Relaxed structures from a DFT study of an adlayer of CN on Co(0001)

They can include metastable forms and reference structures, such as a clean host or a free molecule. Learned potentials proposed many of the starting structures, and made any amorphous part.

A slab (C7Co64N7, net moment 102.4 μB), relaxed in rev-vdW-DF2 with the first 32 atoms held:
78
Lattice="9.913 0 0 -4.9565 8.5849 0 0 0 22.5" pbc="T T F"
Co 0 1.431 6
Co 2.478 1.431 6
Co 4.957 1.431 6
Co 7.435 1.431 6
Co -1.239 3.577 6
Co 1.239 3.577 6
Co 3.717 3.577 6
Co 6.196 3.577 6
Co -2.478 5.723 6
Co 0 5.723 6
Co 2.478 5.723 6
Co 4.957 5.723 6
Co -3.717 7.87 6
Co -1.239 7.87 6
Co 1.239 7.87 6
Co 3.717 7.87 6
Co 1.239 0.715 8.001
Co 3.717 0.715 8.001
Co 6.196 0.715 8.001
Co 8.674 0.715 8.001
Co 0 2.862 8.001
Co 2.478 2.862 8.001
Co 4.957 2.862 8.001
Co 7.435 2.862 8.001
Co -1.239 5.008 8.001
Co 1.239 5.008 8.001
Co 3.717 5.008 8.001
Co 6.196 5.008 8.001
Co -2.478 7.154 8.001
Co 0 7.154 8.001
Co 2.478 7.154 8.001
Co 4.957 7.154 8.001
Co 0.021 1.433 10.006
Co 4.975 1.403 10.025
Co 7.409 1.422 10.021
Co -1.234 3.6 10.021
Co 1.264 3.566 10.025
Co 3.696 3.562 9.991
Co 6.206 3.583 10.002
Co -2.486 5.711 10.037
Co -0.024 5.72 10.029
Co 2.465 5.747 10.021
Co 4.975 5.73 10.026
Co -3.74 7.898 10.049
Co -1.226 7.874 9.976
Co 2.47 1.435 10.052
Co 3.711 7.832 10.061
Co 1.27 7.86 10.08
Co 3.702 0.711 11.935
Co 8.674 0.741 11.868
Co 0.002 2.876 11.906
Co 4.919 2.88 11.861
Co 1.21 5.01 11.924
Co 3.713 5.017 11.878
Co -2.443 7.213 11.875
Co -0.019 7.171 11.937
Co 7.5 2.856 11.959
Co 2.5 2.897 12.126
Co 6.129 4.938 12.056
Co 5.056 7.102 12.096
Co 6.189 0.725 12.176
Co 1.211 0.775 12.164
Co -1.216 5.035 12.188
Co 2.489 7.174 12.603
C 6.138 2.174 13.339
C -2.397 5.873 13.305
C 2.5 5.517 13.396
C 3.836 8.091 13.446
C 2.566 1.31 13.493
C -0.694 3.863 13.524
N -0.109 0.195 13.556
N 5.998 3.365 13.599
N 2.538 4.302 13.583
C 0.933 7.875 13.561
N -3.453 6.394 13.652
N 0.079 7.572 14.344
N -0.417 3.136 14.422
N 3.022 1.262 14.589

A slab (C8Co64N8, net moment 101.1 μB), relaxed in rev-vdW-DF2 with the first 32 atoms held:
80
Lattice="9.913 0 0 -4.9565 8.5849 0 0 0 22.5" pbc="T T F"
Co 0 1.431 6
Co 2.478 1.431 6
Co 4.957 1.431 6
Co 7.435 1.431 6
Co -1.239 3.577 6
Co 1.239 3.577 6
Co 3.717 3.577 6
Co 6.196 3.577 6
Co -2.478 5.723 6
Co 0 5.723 6
Co 2.478 5.723 6
Co 4.957 5.723 6
Co -3.717 7.87 6
Co -1.239 7.87 6
Co 1.239 7.87 6
Co 3.717 7.87 6
Co 1.239 0.715 8.001
Co 3.717 0.715 8.001
Co 6.196 0.715 8.001
Co 8.674 0.715 8.001
Co 0 2.862 8.001
Co 2.478 2.862 8.001
Co 4.957 2.862 8.001
Co 7.435 2.862 8.001
Co -1.239 5.008 8.001
Co 1.239 5.008 8.001
Co 3.717 5.008 8.001
Co 6.196 5.008 8.001
Co -2.478 7.154 8.001
Co 0 7.154 8.001
Co 2.478 7.154 8.001
Co 4.957 7.154 8.001
Co 7.451 1.417 9.996
Co -1.22 3.596 9.985
Co 1.253 3.553 9.988
Co 6.162 3.557 9.962
Co -2.453 5.73 9.987
Co -0.018 5.71 9.991
Co 4.949 5.745 10.003
Co 2.481 5.751 10.027
Co -1.253 7.893 9.992
Co 1.261 7.852 10.017
Co 0.015 1.406 10.072
Co 2.473 1.427 10.095
Co 4.941 1.46 10.065
Co 3.734 3.556 10.066
Co -3.733 7.897 10.074
Co 3.693 7.858 10.083
Co 7.429 2.929 11.825
Co 6.245 4.97 11.824
Co 6.194 0.696 11.916
Co 0.01 2.874 11.923
Co 1.217 5.002 11.866
Co -0.018 7.128 11.866
Co -2.468 7.155 11.926
Co 3.798 0.653 12.048
Co 2.467 2.943 12.034
Co 3.709 4.996 11.955
Co 8.674 0.763 12.116
Co -1.233 5.012 12.139
Co 4.99 7.145 12.112
Co 1.247 0.726 12.302
Co 5.047 2.895 12.664
Co 2.486 7.17 12.759
C 7.466 1.602 13.227
C 5.145 5.706 13.244
C 2.534 1.457 13.424
C -0.67 3.939 13.521
C 2.328 5.536 13.468
C -1.89 6.023 13.523
C 0.983 7.851 13.462
N 0.016 0.049 13.649
C 3.916 7.99 13.552
N 3.569 2.052 13.679
N 2.196 4.352 13.7
N -0.115 8.289 13.731
N 5.161 4.618 13.788
N 6.603 2.19 13.854
N -0.335 3.258 14.433
N -2.32 6.639 14.441

A slab (C8Co64N8, net moment 102.5 μB), relaxed in rev-vdW-DF2 with the first 32 atoms held:
80
Lattice="9.913 0 0 -4.9565 8.5849 0 0 0 22.5" pbc="T T F"
Co 0 1.431 6
Co 2.478 1.431 6
Co 4.957 1.431 6
Co 7.435 1.431 6
Co -1.239 3.577 6
Co 1.239 3.577 6
Co 3.717 3.577 6
Co 6.196 3.577 6
Co -2.478 5.723 6
Co 0 5.723 6
Co 2.478 5.723 6
Co 4.957 5.723 6
Co -3.717 7.87 6
Co -1.239 7.87 6
Co 1.239 7.87 6
Co 3.717 7.87 6
Co 1.239 0.715 8.001
Co 3.717 0.715 8.001
Co 6.196 0.715 8.001
Co 8.674 0.715 8.001
Co 0 2.862 8.001
Co 2.478 2.862 8.001
Co 4.957 2.862 8.001
Co 7.435 2.862 8.001
Co -1.239 5.008 8.001
Co 1.239 5.008 8.001
Co 3.717 5.008 8.001
Co 6.196 5.008 8.001
Co -2.478 7.154 8.001
Co 0 7.154 8.001
Co 2.478 7.154 8.001
Co 4.957 7.154 8.001
Co 0.03 1.413 10.023
Co 2.477 1.41 10.047
Co 7.43 1.438 10.011
Co -1.242 3.576 10.003
Co 1.243 3.575 9.964
Co 3.743 3.585 10.041
Co -2.474 5.709 10.003
Co -0.017 5.693 10.001
Co 4.952 5.71 10.014
Co -3.718 7.895 10.022
Co -1.25 7.886 9.991
Co 1.258 7.868 10.036
Co 3.695 7.856 10.026
Co 4.943 1.448 10.096
Co 6.183 3.557 10.076
Co 2.471 5.745 10.065
Co -0.038 7.108 11.848
Co 8.677 0.727 11.906
Co 0.032 2.839 11.894
Co 2.473 2.882 11.878
Co 1.227 4.96 11.921
Co 4.967 7.13 11.903
Co -2.507 7.162 11.901
Co 6.231 0.766 12.002
Co 7.459 2.857 11.988
Co 3.718 5.024 12.031
Co 6.193 5.027 11.957
Co 3.768 0.633 12.091
Co -1.262 5.005 12.118
Co 1.21 0.688 12.29
Co 4.955 2.916 12.359
Co 2.457 7.131 12.535
C 2.453 1.541 13.406
C -0.878 3.76 13.406
C 1.003 7.856 13.368
C 3.858 7.925 13.398
C 6.459 2.123 13.541
C 5.013 4.702 13.531
C 2.296 5.544 13.536
C -1.98 6.019 13.472
N 3.462 2.212 13.582
N -0.106 8.292 13.635
N 4.903 8.518 13.632
N -0.474 2.939 14.176
N 1.906 4.752 14.337
N -2.434 6.734 14.307
N 6.583 1.983 14.711
N 5.118 4.869 14.699

A slab (C8Co64N8, net moment 101.3 μB), relaxed in rev-vdW-DF2 with the first 32 atoms held:
80
Lattice="9.913 0 0 -4.9565 8.5849 0 0 0 22.5" pbc="T T F"
Co 0 1.431 6
Co 2.478 1.431 6
Co 4.957 1.431 6
Co 7.435 1.431 6
Co -1.239 3.577 6
Co 1.239 3.577 6
Co 3.717 3.577 6
Co 6.196 3.577 6
Co -2.478 5.723 6
Co 0 5.723 6
Co 2.478 5.723 6
Co 4.957 5.723 6
Co -3.717 7.87 6
Co -1.239 7.87 6
Co 1.239 7.87 6
Co 3.717 7.87 6
Co 1.239 0.715 8.001
Co 3.717 0.715 8.001
Co 6.196 0.715 8.001
Co 8.674 0.715 8.001
Co 0 2.862 8.001
Co 2.478 2.862 8.001
Co 4.957 2.862 8.001
Co 7.435 2.862 8.001
Co -1.239 5.008 8.001
Co 1.239 5.008 8.001
Co 3.717 5.008 8.001
Co 6.196 5.008 8.001
Co -2.478 7.154 8.001
Co 0 7.154 8.001
Co 2.478 7.154 8.001
Co 4.957 7.154 8.001
Co 7.444 1.413 9.997
Co -1.218 3.591 9.989
Co 1.253 3.571 9.989
Co 3.745 3.58 10.026
Co 6.168 3.555 9.955
Co -2.449 5.727 9.985
Co -0.007 5.695 10.01
Co 4.943 5.738 10.003
Co -1.256 7.895 10.002
Co 1.254 7.863 10.023
Co 0.012 1.4 10.066
Co 2.466 1.406 10.054
Co 4.93 1.465 10.078
Co 2.465 5.755 10.085
Co -3.735 7.887 10.066
Co 3.694 7.861 10.055
Co 7.424 2.925 11.82
Co 6.25 4.96 11.82
Co 6.172 0.729 11.939
Co 0.039 2.854 11.918
Co 2.514 2.871 11.889
Co -0.028 7.112 11.855
Co -2.478 7.15 11.929
Co 1.24 4.962 11.971
Co 3.681 4.975 11.979
Co 3.766 0.66 12.095
Co 8.661 0.749 12.104
Co -1.219 5.007 12.144
Co 4.975 7.118 12.082
Co 1.235 0.703 12.318
Co 2.444 7.095 12.61
Co 5.008 2.928 12.678
C 5.143 5.688 13.222
C 7.515 1.627 13.251
C 2.465 1.551 13.431
C 0.993 7.836 13.4
C -0.535 3.974 13.494
C -1.864 6.032 13.522
C 3.853 7.919 13.474
C 2.326 5.489 13.632
N -0.067 8.386 13.648
N 4.919 8.552 13.611
N 3.43 2.249 13.7
N 6.588 2.195 13.797
N 5.205 4.637 13.831
N -0.167 3.22 14.336
N -2.282 6.694 14.414
N 2.283 4.894 14.657

A slab (C8Co64N8, net moment 101.8 μB), relaxed in rev-vdW-DF2 with the first 32 atoms held:
80
Lattice="9.913 0 0 -4.9565 8.5849 0 0 0 22.5" pbc="T T F"
Co 0 1.431 6
Co 2.478 1.431 6
Co 4.957 1.431 6
Co 7.435 1.431 6
Co -1.239 3.577 6
Co 1.239 3.577 6
Co 3.717 3.577 6
Co 6.196 3.577 6
Co -2.478 5.723 6
Co 0 5.723 6
Co 2.478 5.723 6
Co 4.957 5.723 6
Co -3.717 7.87 6
Co -1.239 7.87 6
Co 1.239 7.87 6
Co 3.717 7.87 6
Co 1.239 0.715 8.001
Co 3.717 0.715 8.001
Co 6.196 0.715 8.001
Co 8.674 0.715 8.001
Co 0 2.862 8.001
Co 2.478 2.862 8.001
Co 4.957 2.862 8.001
Co 7.435 2.862 8.001
Co -1.239 5.008 8.001
Co 1.239 5.008 8.001
Co 3.717 5.008 8.001
Co 6.196 5.008 8.001
Co -2.478 7.154 8.001
Co 0 7.154 8.001
Co 2.478 7.154 8.001
Co 4.957 7.154 8.001
Co 1.244 3.593 9.941
Co -0.007 1.398 9.98
Co 2.5 1.413 10.027
Co -1.275 3.585 10.035
Co 3.719 3.57 9.971
Co -0.026 5.705 10.039
Co 2.469 5.731 9.95
Co 4.98 5.757 10.033
Co -1.222 7.904 10.041
Co 1.225 7.87 10.002
Co 4.94 1.433 10.126
Co 7.427 1.42 10.085
Co 6.172 3.586 10.068
Co -2.453 5.71 10.056
Co -3.717 7.854 10.066
Co 3.746 7.873 10.056
Co 0.082 2.835 11.807
Co 3.675 5.021 11.836
Co 2.455 2.894 11.861
Co 1.266 5.011 11.911
Co -2.376 7.14 11.948
Co 2.47 7.132 11.874
Co 1.247 0.728 11.962
Co 7.324 2.835 12.034
Co 6.253 5.069 12.039
Co -0.014 7.114 11.952
Co 6.212 0.579 12.064
Co 8.723 0.794 12.079
Co 4.884 3.005 12.07
Co -1.222 4.906 12.462
Co 4.98 7.188 12.593
Co 3.611 0.77 12.692
C -1.043 3.277 13.309
C 4.777 5.555 13.398
C -3.454 7.941 13.402
C 3.528 7.875 13.441
C 5.116 1.448 13.482
N 6.108 2.177 13.526
C 0.154 5.715 13.471
C 2.557 1.993 13.619
N -0.825 2.147 13.716
N 4.385 4.445 13.722
N 2.412 8.252 13.74
C -2.422 5.185 13.864
N -2.325 8.037 13.894
N 1.956 2.764 14.296
N 1.001 5.872 14.299
N -2.861 5.232 14.957

A slab (C9Co64N9, net moment 101.1 μB), relaxed in rev-vdW-DF2 with the first 32 atoms held:
82
Lattice="9.913 0 0 -4.9565 8.5849 0 0 0 22.5" pbc="T T F"
Co 0 1.431 6
Co 2.478 1.431 6
Co 4.957 1.431 6
Co 7.435 1.431 6
Co -1.239 3.577 6
Co 1.239 3.577 6
Co 3.717 3.577 6
Co 6.196 3.577 6
Co -2.478 5.723 6
Co 0 5.723 6
Co 2.478 5.723 6
Co 4.957 5.723 6
Co -3.717 7.87 6
Co -1.239 7.87 6
Co 1.239 7.87 6
Co 3.717 7.87 6
Co 1.239 0.715 8.001
Co 3.717 0.715 8.001
Co 6.196 0.715 8.001
Co 8.674 0.715 8.001
Co 0 2.862 8.001
Co 2.478 2.862 8.001
Co 4.957 2.862 8.001
Co 7.435 2.862 8.001
Co -1.239 5.008 8.001
Co 1.239 5.008 8.001
Co 3.717 5.008 8.001
Co 6.196 5.008 8.001
Co -2.478 7.154 8.001
Co 0 7.154 8.001
Co 2.478 7.154 8.001
Co 4.957 7.154 8.001
Co -0.002 1.437 9.983
Co 2.522 1.422 9.988
Co 4.95 1.381 10.036
Co -1.263 3.593 10.037
Co 1.257 3.591 9.985
Co 3.711 3.585 9.954
Co 6.198 3.587 9.997
Co -2.454 5.692 10.039
Co 2.463 5.71 10.028
Co -3.744 7.863 10.002
Co -1.251 7.88 10.045
Co 1.242 7.879 10.016
Co 7.429 1.429 10.091
Co -0.012 5.676 10.051
Co 4.95 5.757 10.053
Co 3.727 7.879 10.076
Co 1.287 0.765 11.846
Co 4.899 2.835 11.822
Co 2.535 2.815 11.907
Co 0.046 2.938 11.874
Co 3.73 4.97 11.941
Co -2.526 7.093 11.942
Co -0.005 7.125 11.901
Co 7.313 2.915 12.038
Co 6.166 5.012 11.961
Co 2.426 7.11 11.95
Co 6.234 0.687 12.146
Co 8.757 0.885 12.057
Co 1.268 5.016 12.15
Co 4.957 7.159 12.489
Co 3.691 0.639 12.667
Co -1.393 5.014 12.901
C -1.154 3.286 13.399
C 1.707 3.768 13.424
C -1.239 6.782 13.393
C 3.582 7.975 13.352
C -3.597 8.058 13.352
C 4.938 1.765 13.51
C 4.91 5.61 13.537
N 6.003 2.365 13.552
N 2.53 8.566 13.568
N -0.778 2.162 13.71
C 1.57 5.95 13.714
N 1.948 0.444 13.816
N -0.621 7.731 13.887
N 2.196 3.087 14.272
N 4.755 4.82 14.412
C -1.843 4.991 14.688
N 1.713 6.262 14.843
N -2.155 4.975 15.816

A slab (C9Co64N9, net moment 101.1 μB), relaxed in rev-vdW-DF2 with the first 32 atoms held:
82
Lattice="9.913 0 0 -4.9565 8.5849 0 0 0 22.5" pbc="T T F"
Co 0 1.431 6
Co 2.478 1.431 6
Co 4.957 1.431 6
Co 7.435 1.431 6
Co -1.239 3.577 6
Co 1.239 3.577 6
Co 3.717 3.577 6
Co 6.196 3.577 6
Co -2.478 5.723 6
Co 0 5.723 6
Co 2.478 5.723 6
Co 4.957 5.723 6
Co -3.717 7.87 6
Co -1.239 7.87 6
Co 1.239 7.87 6
Co 3.717 7.87 6
Co 1.239 0.715 8.001
Co 3.717 0.715 8.001
Co 6.196 0.715 8.001
Co 8.674 0.715 8.001
Co 0 2.862 8.001
Co 2.478 2.862 8.001
Co 4.957 2.862 8.001
Co 7.435 2.862 8.001
Co -1.239 5.008 8.001
Co 1.239 5.008 8.001
Co 3.717 5.008 8.001
Co 6.196 5.008 8.001
Co -2.478 7.154 8.001
Co 0 7.154 8.001
Co 2.478 7.154 8.001
Co 4.957 7.154 8.001
Co 1.233 3.562 9.939
Co 3.703 3.581 9.941
Co 2.505 1.408 10.043
Co 4.951 1.406 10.038
Co -1.252 3.603 10.032
Co 6.226 3.587 10.008
Co -2.453 5.714 10.036
Co -0.037 5.717 9.987
Co 2.478 5.733 9.994
Co 4.961 5.726 10.021
Co -3.724 7.865 10.045
Co 1.262 7.861 10.045
Co 0.006 1.393 10.054
Co 7.468 1.437 10.112
Co -1.244 7.89 10.057
Co 3.717 7.863 10.075
Co 4.923 2.939 11.828
Co 1.145 4.962 11.84
Co -0.015 2.904 11.884
Co 2.443 2.91 11.862
Co 3.663 4.989 11.895
Co -0.05 7.119 11.932
Co 1.303 0.677 12.028
Co 6.204 0.665 11.99
Co 6.263 5.04 11.99
Co -2.451 7.106 11.979
Co 7.345 2.923 12.124
Co 4.975 7.144 12.106
Co 8.709 0.691 12.211
Co 2.441 7.14 12.154
Co 3.756 0.758 12.592
C 4.781 5.779 13.342
C 1.504 6.126 13.348
C 5.132 1.729 13.367
C 2.44 1.77 13.47
N -1.055 2.205 13.47
C -1.105 3.43 13.536
Co -1.149 5.228 13.453
C -1.302 7.092 13.623
C -4.453 8.162 13.594
C 2.442 8.342 13.611
N 5.987 2.553 13.653
N 1.923 2.72 13.997
N 0.744 5.457 14.018
N 4.346 4.937 14.079
N -1.145 8.135 14.222
N -4.234 8.47 14.717
N 7.268 0.04 14.755
C -2.33 5.182 14.862
N 6.865 5.162 15.785

A slab (C9Co64N9, net moment 100.8 μB), relaxed in rev-vdW-DF2 with the first 32 atoms held:
82
Lattice="9.913 0 0 -4.9565 8.5849 0 0 0 22.5" pbc="T T F"
Co 0 1.431 6
Co 2.478 1.431 6
Co 4.957 1.431 6
Co 7.435 1.431 6
Co -1.239 3.577 6
Co 1.239 3.577 6
Co 3.717 3.577 6
Co 6.196 3.577 6
Co -2.478 5.723 6
Co 0 5.723 6
Co 2.478 5.723 6
Co 4.957 5.723 6
Co -3.717 7.87 6
Co -1.239 7.87 6
Co 1.239 7.87 6
Co 3.717 7.87 6
Co 1.239 0.715 8.001
Co 3.717 0.715 8.001
Co 6.196 0.715 8.001
Co 8.674 0.715 8.001
Co 0 2.862 8.001
Co 2.478 2.862 8.001
Co 4.957 2.862 8.001
Co 7.435 2.862 8.001
Co -1.239 5.008 8.001
Co 1.239 5.008 8.001
Co 3.717 5.008 8.001
Co 6.196 5.008 8.001
Co -2.478 7.154 8.001
Co 0 7.154 8.001
Co 2.478 7.154 8.001
Co 4.957 7.154 8.001
Co 0.021 1.435 10.003
Co 2.52 1.43 10.001
Co 4.948 1.383 10.042
Co -1.27 3.602 10.018
Co 1.248 3.6 9.983
Co 3.715 3.574 9.988
Co 6.194 3.581 10.048
Co -2.464 5.699 10.021
Co -0.021 5.698 10.035
Co 2.482 5.706 9.989
Co -3.735 7.869 10.045
Co -1.265 7.877 10.031
Co 1.232 7.894 9.999
Co 3.739 7.882 10.043
Co 7.429 1.435 10.108
Co 4.949 5.752 10.063
Co 1.344 0.756 11.914
Co 4.884 2.771 11.881
Co 2.454 2.871 11.914
Co -0.009 2.968 11.866
Co 2.449 7.111 11.854
Co -0.042 7.177 11.904
Co 8.783 0.818 12.01
Co 1.238 5.043 11.985
Co 3.722 4.97 11.963
Co 6.213 5.026 11.978
Co -2.518 7.057 11.977
Co 6.263 0.641 12.142
Co 7.354 2.922 12.153
Co 4.93 7.174 12.491
Co -1.192 5.176 13.393
C 3.468 7.899 13.354
N 6.042 2.287 13.47
C -1.114 3.372 13.512
C 4.929 5.61 13.525
C -1.233 7.02 13.47
C -3.75 8.083 13.499
N -0.896 2.163 13.562
C 2.373 2.953 13.734
N 2.371 8.318 13.69
N -0.865 8.137 13.816
C 0.536 5.373 13.916
C 4.986 1.937 13.952
N 1.692 5.578 14.118
N 1.721 0.257 14.279
Co 3.385 1.165 14.272
N 4.79 4.802 14.389
N 2.449 2.805 14.919
C -2.028 5.237 15.038
N -2.527 5.313 16.092

A slab (C9Co64N9, net moment 100.7 μB), relaxed in rev-vdW-DF2 with the first 32 atoms held:
82
Lattice="9.913 0 0 -4.9565 8.5849 0 0 0 22.5" pbc="T T F"
Co 0 1.431 6
Co 2.478 1.431 6
Co 4.957 1.431 6
Co 7.435 1.431 6
Co -1.239 3.577 6
Co 1.239 3.577 6
Co 3.717 3.577 6
Co 6.196 3.577 6
Co -2.478 5.723 6
Co 0 5.723 6
Co 2.478 5.723 6
Co 4.957 5.723 6
Co -3.717 7.87 6
Co -1.239 7.87 6
Co 1.239 7.87 6
Co 3.717 7.87 6
Co 1.239 0.715 8.001
Co 3.717 0.715 8.001
Co 6.196 0.715 8.001
Co 8.674 0.715 8.001
Co 0 2.862 8.001
Co 2.478 2.862 8.001
Co 4.957 2.862 8.001
Co 7.435 2.862 8.001
Co -1.239 5.008 8.001
Co 1.239 5.008 8.001
Co 3.717 5.008 8.001
Co 6.196 5.008 8.001
Co -2.478 7.154 8.001
Co 0 7.154 8.001
Co 2.478 7.154 8.001
Co 4.957 7.154 8.001
Co -0.01 1.447 9.986
Co 2.505 1.42 9.995
Co 7.418 1.421 10.03
Co -1.231 3.589 10.021
Co 1.239 3.577 9.98
Co 3.74 3.559 9.995
Co 6.177 3.564 10.041
Co -2.471 5.719 10.035
Co -0.006 5.711 10.021
Co 2.459 5.724 9.986
Co 4.965 5.751 10.043
Co -3.737 7.848 10.045
Co -1.237 7.892 10.041
Co 1.24 7.889 10.031
Co 4.953 1.433 10.068
Co 3.735 7.859 10.058
Co 1.216 0.742 11.863
Co 2.525 2.835 11.885
Co 7.441 2.877 11.925
Co 3.684 5.015 11.862
Co -0.01 7.141 11.926
Co 8.69 0.807 11.974
Co -0.003 2.887 12.023
Co 1.214 4.998 12.023
Co 6.205 4.989 11.98
Co 2.407 7.095 11.975
Co -2.456 7.156 11.98
Co 3.679 0.726 12.125
Co 6.177 0.727 12.1
Co 4.929 2.89 12.125
Co -1.283 5.033 12.09
Co 4.94 7.165 12.713
C 1.307 3.539 13.279
C 4.866 5.513 13.441
C 3.486 8.004 13.385
C -3.578 8.053 13.441
N 7.375 0.033 13.453
N 2.359 0.192 13.544
C 4.955 1.434 13.539
C -2.248 4.186 13.461
N 4.73 4.301 13.543
C -1.03 6.291 13.462
C -0.473 1.876 13.56
C 1.857 5.911 13.56
N 2.166 3.042 13.975
N 7.313 3.782 14.521
N -0.855 6.797 14.521
N 4.952 1.431 14.725
N -0.465 1.65 14.72
N 2.057 6.014 14.72

A slab (C10Co64N10, net moment 99.8 μB), relaxed in rev-vdW-DF2 with the first 32 atoms held:
84
Lattice="9.913 0 0 -4.9565 8.5849 0 0 0 22.5" pbc="T T F"
Co 0 1.431 6
Co 2.478 1.431 6
Co 4.957 1.431 6
Co 7.435 1.431 6
Co -1.239 3.577 6
Co 1.239 3.577 6
Co 3.717 3.577 6
Co 6.196 3.577 6
Co -2.478 5.723 6
Co 0 5.723 6
Co 2.478 5.723 6
Co 4.957 5.723 6
Co -3.717 7.87 6
Co -1.239 7.87 6
Co 1.239 7.87 6
Co 3.717 7.87 6
Co 1.239 0.715 8.001
Co 3.717 0.715 8.001
Co 6.196 0.715 8.001
Co 8.674 0.715 8.001
Co 0 2.862 8.001
Co 2.478 2.862 8.001
Co 4.957 2.862 8.001
Co 7.435 2.862 8.001
Co -1.239 5.008 8.001
Co 1.239 5.008 8.001
Co 3.717 5.008 8.001
Co 6.196 5.008 8.001
Co -2.478 7.154 8.001
Co 0 7.154 8.001
Co 2.478 7.154 8.001
Co 4.957 7.154 8.001
Co 4.994 1.43 9.939
Co 6.183 3.581 9.939
Co 7.429 1.394 10.027
Co 0.029 1.466 10.038
Co -1.188 3.61 10.015
Co 3.682 3.554 9.995
Co -2.458 5.718 10.012
Co 2.444 5.716 10.019
Co 4.941 5.758 10.01
Co -1.226 7.832 9.973
Co -3.767 7.9 10.049
Co 3.73 7.855 9.994
Co 2.445 1.402 10.053
Co 1.246 3.585 10.111
Co 0.024 5.729 10.133
Co 1.207 7.909 10.092
Co 3.86 0.672 11.818
Co 7.445 2.922 11.804
Co 8.849 0.619 11.932
Co 4.966 2.917 11.89
Co 3.726 4.939 11.905
Co 6.135 4.967 11.883
Co -2.518 7.223 11.902
Co 2.496 7.184 11.9
Co 2.477 2.687 12.113
Co -1.217 4.971 12.142
Co -0.045 2.847 12.15
Co 0.068 7.119 12.181
Co 1.257 4.957 12.4
Co 4.953 7.078 12.402
Co 6.441 0.717 12.597
N 4.939 1.581 13.149
C -2.567 5.627 13.216
C 7.857 1.716 13.252
C 2.603 5.774 13.313
N -1.266 7.896 13.341
N 0.147 0.222 13.35
C 5.141 4.085 13.433
C 3.753 1.942 13.473
C 1.293 3.476 13.548
N -3.455 6.368 13.616
N -1.467 2.703 13.705
C 0.013 5.557 13.716
N 3.518 6.436 13.767
C 0.886 0.611 14.203
C 1.548 8.424 14.214
C -1.718 8.513 14.28
N 5.064 4.102 14.614
Co 2.4 1.447 14.67
N 1.542 3.091 14.679
N -0.312 5.644 14.856
N 1.559 8.063 15.328

A slab (C10Co64N10, net moment 101.5 μB), relaxed in rev-vdW-DF2 with the first 32 atoms held:
84
Lattice="9.913 0 0 -4.9565 8.5849 0 0 0 22.5" pbc="T T F"
Co 0 1.431 6
Co 2.478 1.431 6
Co 4.957 1.431 6
Co 7.435 1.431 6
Co -1.239 3.577 6
Co 1.239 3.577 6
Co 3.717 3.577 6
Co 6.196 3.577 6
Co -2.478 5.723 6
Co 0 5.723 6
Co 2.478 5.723 6
Co 4.957 5.723 6
Co -3.717 7.87 6
Co -1.239 7.87 6
Co 1.239 7.87 6
Co 3.717 7.87 6
Co 1.239 0.715 8.001
Co 3.717 0.715 8.001
Co 6.196 0.715 8.001
Co 8.674 0.715 8.001
Co 0 2.862 8.001
Co 2.478 2.862 8.001
Co 4.957 2.862 8.001
Co 7.435 2.862 8.001
Co -1.239 5.008 8.001
Co 1.239 5.008 8.001
Co 3.717 5.008 8.001
Co 6.196 5.008 8.001
Co -2.478 7.154 8.001
Co 0 7.154 8.001
Co 2.478 7.154 8.001
Co 4.957 7.154 8.001
Co 6.175 3.566 9.925
Co 2.438 1.415 10.012
Co 7.454 1.405 9.983
Co 4.961 1.452 9.967
Co -1.248 3.609 10.008
Co 1.239 3.61 10.002
Co 3.73 3.581 9.982
Co -2.442 5.714 10.008
Co 4.95 5.753 9.973
Co -1.203 7.86 10.011
Co 3.701 7.865 10.047
Co -0.009 1.389 10.077
Co 2.44 5.72 10.053
Co 1.224 7.832 10.07
Co -3.736 7.888 10.081
Co -0.017 5.71 10.276
Co 7.341 2.844 11.85
Co 6.18 4.944 11.828
Co 6.19 0.732 11.883
Co 3.747 0.771 11.872
Co 0.009 2.875 11.902
Co 2.54 2.878 11.892
Co 3.752 5.035 11.891
Co -2.425 7.161 11.928
Co 4.948 2.861 12.002
Co 8.656 0.71 12.133
Co 2.49 7.158 12.099
Co 4.945 7.185 12.113
Co 0.051 7.18 12.33
Co 1.239 0.778 12.473
Co -1.275 5.024 12.511
Co 1.292 5.064 12.454
C 6.086 6.304 13.216
C -1.359 3.372 13.331
C 1.319 3.477 13.314
C 2.646 0.02 13.418
N 8.448 2.16 13.451
C 3.954 2.387 13.493
C 5.903 3.391 13.495
C 2.775 5.698 13.514
N -1.226 8.07 13.526
C 1.71 8.199 13.48
N -2.761 5.852 13.599
N 1.169 2.351 13.747
C 4.736 8.328 13.655
C 0.132 5.677 13.88
N 6.377 0.189 14.479
N 3.497 5.548 14.451
N 3.634 2.238 14.623
N 6.23 3.587 14.616
N 4.682 8.394 14.839
N -0.01 5.788 15.053
